Relaxed structures from a DFT study of a neutral C atom on Si's site in H-covered Si(001)-2×1

They can include metastable forms and reference structures, such as a clean host or a free molecule. Learned potentials proposed many of the starting structures, and made any amorphous part.

A slab (CH48Si223), relaxed in r2SCAN+rVV10 with the first 64 atoms held:
272
Lattice="15.3748 0 0 0 15.3748 0 0 0 32.5" pbc="T T F"
H 1.133 1.922 6
H 2.711 1.922 6
H 4.977 1.922 6
H 6.554 1.922 6
H 8.82 1.922 6
H 10.398 1.922 6
H 12.664 1.922 6
H 14.242 1.922 6
H 1.133 5.766 6
H 2.711 5.766 6
H 4.977 5.766 6
H 6.554 5.766 6
H 8.82 5.766 6
H 10.398 5.766 6
H 12.664 5.766 6
H 14.242 5.766 6
H 1.133 9.609 6
H 2.711 9.609 6
H 4.977 9.609 6
H 6.554 9.609 6
H 8.82 9.609 6
H 10.398 9.609 6
H 12.664 9.609 6
H 14.242 9.609 6
H 1.133 13.453 6
H 2.711 13.453 6
H 4.977 13.453 6
H 6.554 13.453 6
H 8.82 13.453 6
H 10.398 13.453 6
H 12.664 13.453 6
H 14.242 13.453 6
Si 0 1.922 6.968
Si 3.844 1.922 6.968
Si 7.687 1.922 6.968
Si 11.531 1.922 6.968
Si 0 5.766 6.968
Si 3.844 5.766 6.968
Si 7.687 5.766 6.968
Si 11.531 5.766 6.968
Si 0 9.609 6.968
Si 3.844 9.609 6.968
Si 7.687 9.609 6.968
Si 11.531 9.609 6.968
Si 0 13.453 6.968
Si 3.844 13.453 6.968
Si 7.687 13.453 6.968
Si 11.531 13.453 6.968
Si 0 0 8.327
Si 3.844 0 8.327
Si 7.687 0 8.327
Si 11.531 0 8.327
Si 0 3.844 8.327
Si 3.844 3.844 8.327
Si 7.687 3.844 8.327
Si 11.531 3.844 8.327
Si 0 7.687 8.327
Si 3.844 7.687 8.327
Si 7.687 7.687 8.327
Si 11.531 7.687 8.327
Si 0 11.531 8.327
Si 3.844 11.531 8.327
Si 7.687 11.531 8.327
Si 11.531 11.531 8.327
Si 1.922 0 9.679
Si 5.765 0 9.687
Si 9.609 0 9.68
Si 13.453 0 9.687
Si 1.922 3.844 9.68
Si 5.765 3.843 9.688
Si 9.609 3.843 9.681
Si 13.453 3.843 9.688
Si 1.922 7.687 9.681
Si 5.765 7.687 9.688
Si 9.609 7.687 9.681
Si 13.453 7.687 9.688
Si 1.922 11.531 9.68
Si 5.765 11.532 9.688
Si 9.609 11.532 9.681
Si 13.453 11.532 9.688
Si 1.922 1.921 11.034
Si 5.765 1.921 11.049
Si 9.609 1.921 11.037
Si 13.454 1.92 11.049
Si 1.922 5.765 11.036
Si 5.765 5.765 11.049
Si 9.609 5.765 11.037
Si 13.454 5.765 11.049
Si 1.922 9.61 11.036
Si 5.765 9.61 11.049
Si 9.609 9.61 11.037
Si 13.454 9.61 11.049
Si 1.922 13.454 11.035
Si 5.765 13.454 11.049
Si 9.609 13.454 11.037
Si 13.454 13.455 11.049
Si 0.01 1.918 12.401
Si 3.834 1.92 12.401
Si 7.694 1.92 12.401
Si 11.525 1.92 12.401
Si 0.008 5.764 12.402
Si 3.835 5.765 12.402
Si 7.694 5.764 12.401
Si 11.525 5.765 12.401
Si 0.008 9.611 12.402
Si 3.835 9.611 12.402
Si 7.694 9.61 12.401
Si 11.525 9.611 12.401
Si 0.01 13.456 12.401
Si 3.834 13.455 12.401
Si 7.694 13.455 12.401
Si 11.525 13.455 12.401
Si 0.017 0 13.767
Si 3.827 0 13.763
Si 7.697 0 13.763
Si 11.521 0 13.763
Si 0.013 3.838 13.759
Si 3.831 3.842 13.76
Si 7.698 3.841 13.759
Si 11.521 3.842 13.759
Si 0.013 7.687 13.759
Si 3.83 7.688 13.759
Si 7.698 7.687 13.759
Si 11.522 7.688 13.759
Si 0.013 11.536 13.759
Si 3.831 11.534 13.76
Si 7.698 11.533 13.759
Si 11.521 11.534 13.759
Si 5.76 0 15.095
Si 9.609 0 15.145
Si 13.456 0 15.098
Si 1.921 3.839 15.145
Si 5.764 3.84 15.094
Si 9.61 3.84 15.14
Si 13.456 3.837 15.093
Si 1.922 7.687 15.145
Si 5.764 7.687 15.093
Si 9.61 7.687 15.139
Si 13.455 7.687 15.094
Si 1.921 11.536 15.145
Si 5.764 11.535 15.094
Si 9.61 11.535 15.14
Si 13.456 11.538 15.093
Si 1.925 0 15.16
Si 5.759 1.919 16.446
Si 5.762 5.763 16.439
Si 13.46 5.76 16.436
Si 5.762 9.612 16.439
Si 13.46 9.615 16.436
Si 5.759 13.456 16.446
Si 1.924 1.926 16.529
Si 9.609 1.922 16.515
Si 13.455 1.919 16.45
Si 1.92 5.761 16.51
Si 9.61 5.763 16.503
Si 1.92 9.614 16.51
Si 9.61 9.612 16.503
Si 1.924 13.449 16.529
Si 9.609 13.453 16.515
Si 13.455 13.456 16.45
Si 7.646 1.916 17.834
Si 11.567 1.916 17.841
Si 3.877 5.761 17.833
Si 7.651 5.762 17.824
Si 11.573 5.756 17.82
Si 15.34 5.763 17.838
Si 3.877 9.614 17.833
Si 7.651 9.613 17.824
Si 11.573 9.619 17.82
Si 15.34 9.612 17.838
Si 7.646 13.459 17.834
Si 11.567 13.459 17.841
Si 3.885 1.929 17.857
Si 15.337 1.925 17.852
Si 3.885 13.446 17.857
Si 15.337 13.45 17.851
Si 3.897 0 19.21
Si 7.635 0 19.203
Si 11.572 0 19.213
Si 15.321 0 19.209
Si 7.626 3.841 19.185
Si 11.585 3.841 19.192
Si 3.905 3.857 19.219
Si 15.32 3.85 19.212
Si 3.884 7.687 19.178
Si 7.636 7.688 19.173
Si 11.604 7.687 19.155
Si 15.331 7.687 19.192
Si 3.905 11.517 19.219
Si 7.626 11.534 19.185
Si 11.585 11.534 19.192
Si 15.32 11.525 19.212
Si 9.6 3.819 20.423
Si 9.633 7.687 20.386
Si 9.6 11.556 20.423
Si 1.921 0 20.462
Si 9.598 0 20.475
Si 1.923 3.848 20.462
Si 1.924 7.687 20.452
Si 1.923 11.526 20.462
Si 5.754 7.687 20.622
Si 13.455 7.688 20.639
Si 5.771 0 20.669
Si 13.447 0 20.668
Si 5.786 3.87 20.684
Si 13.442 3.855 20.673
Si 5.786 11.505 20.684
Si 13.442 11.52 20.673
Si 9.621 5.759 21.69
Si 9.621 9.615 21.69
Si 1.92 1.924 21.781
Si 9.598 1.93 21.789
Si 1.927 5.771 21.781
Si 1.927 9.603 21.781
Si 9.598 13.444 21.789
Si 1.92 13.451 21.781
Si 5.771 1.933 22.059
Si 13.444 1.927 22.064
Si 5.807 5.82 22.074
Si 13.435 5.793 22.063
Si 5.807 9.555 22.073
Si 13.435 9.582 22.063
Si 5.771 13.442 22.059
Si 13.444 13.448 22.064
Si 7.898 6.007 23.246
Si 7.898 9.368 23.245
Si 0.112 1.925 23.285
Si 3.731 1.925 23.281
Si 11.406 1.933 23.293
Si 7.795 1.984 23.301
Si 0.11 5.774 23.281
Si 3.746 5.778 23.279
Si 11.365 5.791 23.254
Si 0.11 9.601 23.28
Si 3.746 9.597 23.279
Si 11.365 9.584 23.254
Si 0.112 13.45 23.285
Si 3.731 13.45 23.281
Si 7.794 13.39 23.301
Si 11.405 13.442 23.293
C 8.441 7.688 24.091
Si 10.406 7.688 24.321
Si 0.72 0 24.502
Si 3.127 0 24.5
Si 8.391 0 24.502
Si 10.797 0 24.502
Si 0.723 3.851 24.498
Si 3.131 3.853 24.495
Si 10.796 3.876 24.488
Si 8.397 3.993 24.476
Si 0.718 7.687 24.509
Si 3.121 7.688 24.508
Si 8.397 11.381 24.475
Si 0.723 11.524 24.498
Si 3.131 11.522 24.495
Si 10.796 11.499 24.488
H 8.048 7.687 25.117
H 10.649 7.687 25.794
H 0.186 0 25.896
H 3.664 0 25.893
H 7.869 0 25.901
H 11.329 0 25.898
H 0.191 3.853 25.893
H 3.663 3.851 25.89
H 11.34 3.906 25.879
H 7.867 3.977 25.873
H 0.176 7.687 25.9
H 3.662 7.688 25.9
H 7.866 11.397 25.873
H 0.191 11.521 25.893
H 3.664 11.524 25.89
H 11.339 11.469 25.879

A slab (CH48Si223), relaxed in r2SCAN+rVV10 with the first 64 atoms held:
272
Lattice="15.3748 0 0 0 15.3748 0 0 0 32.5" pbc="T T F"
H 1.133 1.922 6
H 2.711 1.922 6
H 4.977 1.922 6
H 6.554 1.922 6
H 8.82 1.922 6
H 10.398 1.922 6
H 12.664 1.922 6
H 14.242 1.922 6
H 1.133 5.766 6
H 2.711 5.766 6
H 4.977 5.766 6
H 6.554 5.766 6
H 8.82 5.766 6
H 10.398 5.766 6
H 12.664 5.766 6
H 14.242 5.766 6
H 1.133 9.609 6
H 2.711 9.609 6
H 4.977 9.609 6
H 6.554 9.609 6
H 8.82 9.609 6
H 10.398 9.609 6
H 12.664 9.609 6
H 14.242 9.609 6
H 1.133 13.453 6
H 2.711 13.453 6
H 4.977 13.453 6
H 6.554 13.453 6
H 8.82 13.453 6
H 10.398 13.453 6
H 12.664 13.453 6
H 14.242 13.453 6
Si 0 1.922 6.968
Si 3.844 1.922 6.968
Si 7.687 1.922 6.968
Si 11.531 1.922 6.968
Si 0 5.766 6.968
Si 3.844 5.766 6.968
Si 7.687 5.766 6.968
Si 11.531 5.766 6.968
Si 0 9.609 6.968
Si 3.844 9.609 6.968
Si 7.687 9.609 6.968
Si 11.531 9.609 6.968
Si 0 13.453 6.968
Si 3.844 13.453 6.968
Si 7.687 13.453 6.968
Si 11.531 13.453 6.968
Si 0 0 8.327
Si 3.844 0 8.327
Si 7.687 0 8.327
Si 11.531 0 8.327
Si 0 3.844 8.327
Si 3.844 3.844 8.327
Si 7.687 3.844 8.327
Si 11.531 3.844 8.327
Si 0 7.687 8.327
Si 3.844 7.687 8.327
Si 7.687 7.687 8.327
Si 11.531 7.687 8.327
Si 0 11.531 8.327
Si 3.844 11.531 8.327
Si 7.687 11.531 8.327
Si 11.531 11.531 8.327
Si 1.921 -0.001 9.681
Si 5.765 0 9.688
Si 9.61 -0.001 9.681
Si 13.454 -0.001 9.688
Si 1.921 3.844 9.681
Si 5.765 3.843 9.688
Si 9.61 3.844 9.681
Si 13.453 3.844 9.687
Si 1.921 7.687 9.681
Si 5.765 7.688 9.688
Si 9.61 7.687 9.681
Si 13.453 7.687 9.687
Si 1.921 11.532 9.681
Si 5.765 11.531 9.688
Si 9.61 11.532 9.681
Si 13.454 11.532 9.688
Si 1.92 1.921 11.036
Si 5.765 1.921 11.049
Si 9.611 1.921 11.036
Si 13.454 1.922 11.047
Si 1.92 5.766 11.037
Si 5.765 5.766 11.049
Si 9.611 5.766 11.036
Si 13.454 5.766 11.049
Si 1.92 9.61 11.036
Si 5.765 9.61 11.049
Si 9.611 9.61 11.036
Si 13.454 9.609 11.047
Si 1.917 13.453 11.038
Si 5.765 13.453 11.049
Si 9.612 13.453 11.038
Si 13.457 13.453 11.051
Si 0.006 1.921 12.402
Si 3.833 1.921 12.399
Si 7.695 1.921 12.399
Si 11.526 1.922 12.4
Si 0.007 5.765 12.405
Si 3.834 5.766 12.4
Si 7.695 5.765 12.4
Si 11.526 5.766 12.401
Si 0.006 9.609 12.402
Si 3.833 9.61 12.399
Si 7.695 9.61 12.399
Si 11.526 9.61 12.4
Si 0.007 13.453 12.413
Si 3.832 13.453 12.399
Si 7.696 13.453 12.401
Si 11.529 13.453 12.402
Si 0.009 0.005 13.77
Si 3.826 -0.001 13.758
Si 7.7 0 13.759
Si 11.526 0.001 13.76
Si 0.011 3.842 13.763
Si 3.83 3.843 13.758
Si 7.7 3.842 13.757
Si 11.524 3.843 13.759
Si 0.011 7.689 13.763
Si 3.83 7.689 13.758
Si 7.7 7.688 13.757
Si 11.524 7.688 13.759
Si 0.009 11.525 13.77
Si 3.826 11.533 13.758
Si 7.7 11.531 13.759
Si 11.526 11.531 13.76
Si 13.451 0.006 15.109
Si 1.922 3.842 15.145
Si 5.764 3.842 15.088
Si 9.613 3.842 15.137
Si 13.453 3.842 15.101
Si 1.922 7.689 15.145
Si 5.764 7.689 15.088
Si 9.613 7.689 15.137
Si 13.453 7.689 15.101
Si 5.76 11.533 15.086
Si 9.616 11.533 15.138
Si 13.451 11.525 15.109
Si 5.76 15.373 15.086
Si 9.616 15.373 15.138
Si 1.921 0.005 15.151
Si 1.921 11.526 15.151
Si 5.761 1.918 16.434
Si 5.765 5.766 16.432
Si 13.458 5.766 16.447
Si 5.761 9.613 16.434
Si 5.757 13.453 16.435
Si 1.929 1.928 16.525
Si 9.618 1.919 16.505
Si 13.451 1.929 16.465
Si 1.923 5.766 16.51
Si 9.613 5.766 16.502
Si 1.929 9.603 16.525
Si 9.618 9.612 16.505
Si 13.451 9.602 16.465
Si 1.906 13.453 16.513
Si 9.613 13.453 16.508
Si 13.448 13.453 16.453
Si 7.654 1.908 17.81
Si 3.882 5.765 17.829
Si 7.654 5.766 17.818
Si 11.568 5.765 17.832
Si 15.344 5.766 17.841
Si 7.654 9.624 17.81
Si 3.866 13.453 17.823
Si 7.649 13.453 17.817
Si 11.564 13.453 17.847
Si 3.893 1.934 17.851
Si 11.558 1.93 17.858
Si 15.346 1.925 17.851
Si 3.892 9.597 17.851
Si 11.558 9.601 17.857
Si 15.346 9.606 17.851
Si 15.327 13.453 17.854
Si 11.573 0.001 19.21
Si 15.309 0.004 19.214
Si 7.641 3.828 19.154
Si 3.924 3.867 19.212
Si 11.577 3.864 19.213
Si 15.345 3.851 19.208
Si 3.924 7.664 19.212
Si 7.641 7.703 19.154
Si 11.577 7.667 19.213
Si 15.345 7.681 19.208
Si 3.88 11.536 19.185
Si 7.63 11.538 19.178
Si 11.573 11.53 19.21
Si 15.309 11.527 19.214
Si 3.88 15.37 19.185
Si 7.63 15.368 19.178
Si 9.581 3.859 20.442
Si 9.581 7.672 20.442
Si 9.59 11.54 20.45
Si 9.59 15.366 20.45
Si 1.914 0 20.454
Si 1.951 3.854 20.463
Si 1.951 7.677 20.463
Si 1.914 11.531 20.454
Si 5.755 11.544 20.626
Si 5.755 15.362 20.626
Si 13.436 0.01 20.684
Si 13.464 3.845 20.654
Si 5.82 3.871 20.66
Si 5.819 7.661 20.66
Si 13.464 7.687 20.654
Si 13.436 11.521 20.684
Si 9.58 1.926 21.743
Si 9.58 9.605 21.743
Si 1.919 1.925 21.773
Si 2.043 5.766 21.799
Si 9.44 5.766 21.795
Si 1.919 9.607 21.773
Si 1.909 13.453 21.775
Si 9.585 13.453 21.787
Si 5.747 1.914 21.994
Si 13.482 5.766 22.036
Si 5.747 9.618 21.994
Si 5.755 13.453 22.037
Si 13.431 1.946 22.082
Si 6.11 5.766 22.106
Si 13.431 9.586 22.082
Si 13.432 13.453 22.076
C 7.899 5.766 23.004
Si 7.753 2.024 23.218
Si 11.385 5.766 23.192
Si 7.753 9.507 23.218
Si 0.119 1.937 23.289
Si 3.739 1.92 23.257
Si 11.357 1.958 23.281
Si 0.179 5.766 23.268
Si 3.931 5.766 23.289
Si 0.119 9.594 23.289
Si 3.739 9.611 23.257
Si 11.357 9.573 23.281
Si 0.106 13.453 23.288
Si 3.724 13.453 23.268
Si 7.774 13.453 23.29
Si 11.384 13.453 23.301
Si 8.258 4.191 24.122
Si 8.258 7.34 24.122
Si 10.651 3.921 24.414
Si 10.651 7.611 24.414
Si 0.725 0.006 24.498
Si 3.132 0.004 24.487
Si 10.765 0.026 24.496
Si 8.36 0.076 24.484
Si 0.785 3.855 24.497
Si 3.198 3.854 24.484
Si 0.785 7.676 24.497
Si 3.198 7.677 24.484
Si 0.725 11.526 24.498
Si 3.132 11.528 24.487
Si 8.36 11.455 24.483
Si 10.765 11.505 24.496
H 7.597 4.395 25.445
H 7.597 7.136 25.445
H 0.198 0.008 25.895
H 3.676 0.004 25.878
H 11.289 0.039 25.894
H 7.825 0.07 25.877
H 3.721 3.801 25.882
H 0.265 3.868 25.897
H 11.024 3.943 25.86
H 11.024 7.588 25.86
H 0.265 7.663 25.897
H 3.721 7.73 25.882
H 0.198 11.523 25.895
H 3.676 11.527 25.878
H 7.824 11.461 25.877
H 11.289 11.492 25.894

A slab (CH48Si223), relaxed in r2SCAN+rVV10 with the first 64 atoms held:
272
Lattice="15.3748 0 0 0 15.3748 0 0 0 32.5" pbc="T T F"
H 1.133 1.922 6
H 2.711 1.922 6
H 4.977 1.922 6
H 6.554 1.922 6
H 8.82 1.922 6
H 10.398 1.922 6
H 12.664 1.922 6
H 14.242 1.922 6
H 1.133 5.766 6
H 2.711 5.766 6
H 4.977 5.766 6
H 6.554 5.766 6
H 8.82 5.766 6
H 10.398 5.766 6
H 12.664 5.766 6
H 14.242 5.766 6
H 1.133 9.609 6
H 2.711 9.609 6
H 4.977 9.609 6
H 6.554 9.609 6
H 8.82 9.609 6
H 10.398 9.609 6
H 12.664 9.609 6
H 14.242 9.609 6
H 1.133 13.453 6
H 2.711 13.453 6
H 4.977 13.453 6
H 6.554 13.453 6
H 8.82 13.453 6
H 10.398 13.453 6
H 12.664 13.453 6
H 14.242 13.453 6
Si 0 1.922 6.968
Si 3.844 1.922 6.968
Si 7.687 1.922 6.968
Si 11.531 1.922 6.968
Si 0 5.766 6.968
Si 3.844 5.766 6.968
Si 7.687 5.766 6.968
Si 11.531 5.766 6.968
Si 0 9.609 6.968
Si 3.844 9.609 6.968
Si 7.687 9.609 6.968
Si 11.531 9.609 6.968
Si 0 13.453 6.968
Si 3.844 13.453 6.968
Si 7.687 13.453 6.968
Si 11.531 13.453 6.968
Si 0 0 8.327
Si 3.844 0 8.327
Si 7.687 0 8.327
Si 11.531 0 8.327
Si 0 3.844 8.327
Si 3.844 3.844 8.327
Si 7.687 3.844 8.327
Si 11.531 3.844 8.327
Si 0 7.687 8.327
Si 3.844 7.687 8.327
Si 7.687 7.687 8.327
Si 11.531 7.687 8.327
Si 0 11.531 8.327
Si 3.844 11.531 8.327
Si 7.687 11.531 8.327
Si 11.531 11.531 8.327
Si 1.922 -0.001 9.68
Si 5.766 -0.001 9.689
Si 9.609 -0.001 9.68
Si 1.922 3.843 9.68
Si 5.766 3.843 9.688
Si 9.609 3.843 9.68
Si 13.453 3.843 9.688
Si 1.922 7.688 9.68
Si 5.766 7.688 9.688
Si 9.609 7.688 9.68
Si 13.453 7.688 9.688
Si 1.922 11.532 9.68
Si 5.766 11.532 9.688
Si 9.609 11.532 9.68
Si 13.453 11.535 9.69
Si 13.453 15.371 9.69
Si 1.921 1.921 11.034
Si 5.766 1.921 11.049
Si 9.61 1.921 11.034
Si 13.453 1.92 11.047
Si 1.921 5.766 11.034
Si 5.766 5.766 11.048
Si 9.61 5.766 11.034
Si 13.453 5.766 11.048
Si 1.921 9.61 11.034
Si 5.766 9.61 11.049
Si 9.61 9.61 11.034
Si 13.453 9.611 11.047
Si 1.922 13.453 11.037
Si 9.609 13.453 11.037
Si 5.766 13.453 11.053
Si 13.453 13.453 11.06
Si 0.007 1.92 12.399
Si 3.835 1.921 12.4
Si 7.697 1.921 12.4
Si 11.524 1.92 12.399
Si 0.008 5.765 12.4
Si 3.835 5.766 12.399
Si 7.696 5.765 12.399
Si 11.523 5.766 12.4
Si 0.007 9.611 12.399
Si 3.835 9.61 12.4
Si 7.696 9.61 12.4
Si 11.524 9.611 12.399
Si 0.014 13.453 12.41
Si 3.834 13.453 12.404
Si 7.697 13.453 12.404
Si 11.517 13.453 12.41
Si 0.017 0.004 13.767
Si 3.829 0.002 13.762
Si 7.702 0.001 13.762
Si 11.514 0.005 13.767
Si 0.011 3.841 13.756
Si 3.831 3.843 13.757
Si 7.701 3.843 13.757
Si 11.52 3.841 13.756
Si 0.011 7.69 13.756
Si 3.831 7.688 13.757
Si 7.701 7.688 13.757
Si 11.52 7.69 13.756
Si 0.017 11.526 13.767
Si 3.829 11.53 13.762
Si 7.702 11.529 13.762
Si 11.514 11.527 13.767
Si 5.766 0.002 15.091
Si 1.919 3.841 15.14
Si 5.766 3.844 15.088
Si 9.612 3.842 15.14
Si 13.453 3.841 15.09
Si 1.919 7.69 15.139
Si 5.766 7.687 15.088
Si 9.612 7.69 15.139
Si 13.453 7.69 15.09
Si 5.766 11.529 15.091
Si 13.453 11.534 15.093
Si 13.453 15.372 15.093
Si 1.926 0.01 15.158
Si 9.605 0.01 15.158
Si 1.926 11.521 15.158
Si 9.605 11.521 15.158
Si 5.766 1.924 16.439
Si 13.453 1.918 16.437
Si 5.766 5.766 16.433
Si 13.453 5.766 16.434
Si 5.766 9.607 16.439
Si 13.453 9.613 16.437
Si 5.766 13.453 16.432
Si 13.453 13.453 16.446
Si 1.934 1.938 16.533
Si 9.597 1.938 16.533
Si 1.913 5.766 16.499
Si 9.618 5.766 16.499
Si 1.934 9.594 16.533
Si 9.597 9.594 16.533
Si 1.913 13.453 16.514
Si 9.619 13.453 16.514
Si 11.572 1.919 17.835
Si 15.334 1.919 17.835
Si 3.871 5.765 17.813
Si 7.661 5.766 17.813
Si 11.572 5.765 17.829
Si 15.334 5.766 17.829
Si 11.572 9.612 17.835
Si 15.334 9.612 17.835
Si 3.877 13.453 17.819
Si 7.654 13.453 17.819
Si 11.576 13.453 17.849
Si 15.33 13.453 17.849
Si 3.905 1.947 17.859
Si 7.626 1.947 17.859
Si 3.906 9.584 17.859
Si 7.626 9.584 17.859
Si 3.891 -0.001 19.176
Si 7.64 -0.001 19.176
Si 11.591 0.004 19.207
Si 15.315 0.004 19.207
Si 11.592 3.842 19.185
Si 15.314 3.842 19.185
Si 3.931 3.889 19.221
Si 7.6 3.889 19.221
Si 3.931 7.642 19.22
Si 7.6 7.642 19.22
Si 11.592 7.689 19.185
Si 15.314 7.689 19.185
Si 3.891 11.532 19.176
Si 7.64 11.532 19.176
Si 11.591 11.527 19.207
Si 15.315 11.527 19.207
Si 1.925 3.836 20.408
Si 9.606 3.836 20.408
Si 1.925 7.695 20.408
Si 9.606 7.695 20.408
Si 1.925 11.534 20.441
Si 9.607 11.534 20.441
Si 1.925 15.372 20.441
Si 9.607 15.372 20.441
Si 5.766 0.027 20.613
Si 5.766 11.504 20.613
Si 13.453 0.016 20.689
Si 13.453 3.847 20.66
Si 13.453 7.684 20.66
Si 13.453 11.515 20.689
Si 5.766 4.099 20.764
Si 5.766 7.432 20.764
Si 1.937 1.924 21.748
Si 9.594 1.924 21.748
Si 2.005 5.766 21.693
Si 9.527 5.766 21.693
Si 1.937 9.607 21.748
Si 9.594 9.607 21.748
Si 1.924 13.453 21.767
Si 9.608 13.453 21.767
C 5.766 5.766 21.903
Si 5.766 1.992 21.979
Si 5.766 9.539 21.979
Si 5.766 13.453 22.018
Si 13.453 1.953 22.094
Si 13.453 5.766 22.058
Si 13.453 9.578 22.094
Si 13.453 13.453 22.071
Si 4.033 5.765 22.955
Si 7.499 5.765 22.954
Si 3.77 1.907 23.223
Si 7.762 1.907 23.223
Si 0.197 5.766 23.224
Si 11.334 5.766 23.224
Si 3.77 9.624 23.222
Si 7.762 9.624 23.223
Si 0.161 1.952 23.289
Si 11.37 1.952 23.289
Si 0.161 9.579 23.289
Si 11.37 9.579 23.289
Si 0.127 13.453 23.287
Si 3.743 13.453 23.258
Si 7.789 13.453 23.258
Si 11.405 13.453 23.287
Si 3.331 3.925 24.317
Si 8.2 3.925 24.317
Si 3.331 7.606 24.317
Si 8.2 7.606 24.317
Si 0.905 3.891 24.439
Si 10.626 3.891 24.439
Si 0.905 7.64 24.439
Si 10.626 7.641 24.439
Si 0.753 0.011 24.493
Si 3.158 0.007 24.477
Si 8.374 0.007 24.477
Si 10.779 0.011 24.493
Si 0.753 11.52 24.493
Si 3.158 11.524 24.477
Si 8.374 11.524 24.477
Si 10.779 11.52 24.493
H 3.895 3.981 25.699
H 7.636 3.981 25.699
H 7.636 7.55 25.699
H 3.896 7.55 25.699
H 0.23 0.015 25.891
H 3.711 0.015 25.863
H 7.82 0.015 25.863
H 11.301 0.015 25.891
H 0.472 3.917 25.868
H 11.059 3.918 25.868
H 0.472 7.614 25.868
H 11.059 7.614 25.868
H 0.23 11.516 25.891
H 3.711 11.516 25.863
H 7.82 11.516 25.863
H 11.301 11.516 25.891
